Relaxed surfaces of OsPt2 (P-3m1)

Miller indices refer to the conventional cell with roughly a = 2.8 Å, c = 6.8 Å. A slab's termination, or an adsorbate's site, needn't be the most stable one. Unless it was free, the lattice is the bulk crystal's, which may come from another functional.

A (0001) slab (2 Os and 4 Pt atoms), relaxed in r2SCAN+rVV10:
6
Lattice="2.7514 0 0 -1.3757 2.3828 0 0 0 25.46" pbc="T T F"
Pt 1.376 0.794 7.187
Os 0 0 9.406
Pt 0 1.589 11.548
Pt 1.376 0.794 13.912
Os 0 0 16.054
Pt 0 1.589 18.273

A (01-11) slab (7 Os and 14 Pt atoms), relaxed in r2SCAN+rVV10:
21
Lattice="2.7514 0 0 -1.3757 7.1263 0 0 0 27.8918" pbc="T T F"
Pt 1.375 2.269 7.147
Pt -0.001 4.781 7.15
Os 1.375 7.113 7.357
Os 1.375 0.779 9.415
Pt 0.001 3.095 9.469
Pt 1.375 5.542 9.455
Os 0 1.601 11.713
Pt 1.376 3.919 11.717
Pt 0 6.415 11.677
Pt 0 0.069 13.928
Os 1.376 2.39 13.946
Pt 0 4.711 13.964
Pt 1.375 0.862 16.175
Os 0 3.18 16.179
Pt 1.375 5.492 16.215
Pt -0.001 1.685 18.422
Pt 0 6.364 18.437
Os 1.377 4.001 18.477
Os 0 4.793 20.535
Pt 1.376 2.511 20.744
Pt -1.375 7.125 20.742
